Relaxed point defects in MgFeGaO4 (P4122)

Each is one defect in a periodic cell, named by the atoms that it adds and removes. Nearby atoms may have rearranged, and its site needn't be the most stable one. Unless it was free, the lattice is the bulk crystal's, which may come from another functional.

One O vacancy (Fe16Ga16Mg16O63), relaxed in r2SCAN+U:
111
Lattice="5.8962 5.8962 -8.3318 5.8962 -5.8962 -8.3318 -5.8962 -5.8962 -8.3318" pbc="T T T"
Ga 6.919 -4.406 -21.55
O 4.408 -5.931 -20.853
Fe 2.951 -7.324 -20.831
Ga 4.37 -4.414 -19.759
O 2.89 -7.382 -18.808
O 5.954 -4.385 -18.76
O 5.946 -1.488 -18.752
O 2.859 -4.395 -18.681
Fe 7.327 -2.924 -18.702
Ga 4.43 -7.355 -17.73
Ga 4.411 -1.479 -17.686
Mg 0.021 -10.342 -16.659
O 1.534 -8.922 -16.685
O 1.501 -5.841 -16.677
O 4.393 -5.836 -16.656
Fe 2.947 -4.451 -16.651
Mg 5.894 -4.444 -16.66
O 1.487 -3.003 -16.727
O 7.401 -3.01 -16.719
O 4.402 -3.019 -16.618
Ga 1.469 -7.375 -15.622
Ga 1.488 -1.465 -15.626
Ga 7.395 -1.484 -15.624
O -0.106 -10.281 -14.609
O -0.064 -7.403 -14.557
Mg -1.446 -5.884 -14.583
Mg 4.462 -5.895 -14.592
O -0.056 -4.396 -14.607
O 3.008 -4.412 -14.638
O 5.847 -4.403 -14.612
Fe -1.419 -2.946 -14.587
O -0.054 -1.49 -14.572
O 3.041 -1.46 -14.62
O 5.886 -1.537 -14.552
Mg 4.563 -0.079 -14.613
Mg 10.314 -0.012 -14.597
O 3.011 -7.456 -14.539
Fe 4.444 -2.941 -14.537
O 8.915 -1.498 -14.525
Ga 1.477 -4.426 -13.543
Ga 7.368 -4.41 -13.547
Ga 7.361 1.479 -13.54
O -1.491 -8.79 -12.556
O -1.492 -2.873 -12.567
O 4.422 0.001 -12.586
Mg -0.018 -7.309 -12.486
Fe 2.963 -7.328 -12.513
O 1.511 -5.969 -12.493
O 4.4 -5.978 -12.525
O -1.505 -5.943 -12.523
O 4.465 -2.955 -12.546
O 1.486 -2.923 -12.455
Mg 0.02 -1.475 -12.504
Fe 2.991 -1.463 -12.532
Mg 5.886 -1.455 -12.482
O 7.403 -0.051 -12.481
O 1.459 -0.039 -12.456
O 1.463 -8.746 -12.42
O 7.41 -2.883 -12.437
Ga -1.454 -4.4 -11.47
Ga 4.446 -4.443 -11.45
Ga 4.409 1.474 -11.481
O -3.009 -7.39 -10.467
O 2.894 -7.398 -10.483
Mg -4.428 -5.886 -10.403
Mg 1.457 -5.888 -10.427
O -2.989 -4.379 -10.401
O 0.074 -4.392 -10.408
O 2.907 -4.415 -10.362
O 5.976 -4.402 -10.378
Fe 7.344 -2.953 -10.419
Fe 1.477 -2.931 -10.449
O 0.067 -1.503 -10.443
O 2.894 -1.503 -10.413
O 5.964 -1.508 -10.421
Mg 1.478 -0.022 -10.411
Mg 7.333 0.001 -10.411
O 2.884 1.512 -10.368
O 5.938 1.51 -10.403
Fe 7.308 2.952 -10.412
Ga 4.421 -1.482 -9.372
Ga 4.421 4.418 -9.376
O 1.514 -5.849 -8.356
Fe -2.891 -4.434 -8.359
Mg 0.022 -4.439 -8.362
O 1.513 -3.016 -8.394
O 1.505 0.07 -8.361
O -4.353 -5.795 -8.307
O -1.482 -5.824 -8.3
O 4.405 -5.841 -8.318
Fe 2.954 -4.466 -8.348
O -1.472 -2.993 -8.304
O 4.414 -3.016 -8.269
O 4.402 0.056 -8.309
Fe 2.96 1.423 -8.338
Mg 5.896 1.448 -8.335
O 4.397 2.89 -8.281
Ga 1.491 -1.472 -7.323
O -0.067 -4.397 -6.293
O 2.992 -4.393 -6.311
Fe -1.391 -2.931 -6.316
Fe 4.408 -2.913 -6.269
O -0.025 -1.481 -6.254
O 3.011 1.506 -6.31
O 3.005 -1.482 -6.195
O -1.532 -2.915 -4.288
Mg 0.005 -1.456 -4.186
Fe 2.942 -1.413 -4.157
O 1.497 -2.884 -4.114
O 1.502 -0.051 -4.147
O 0.055 -1.491 -2.109
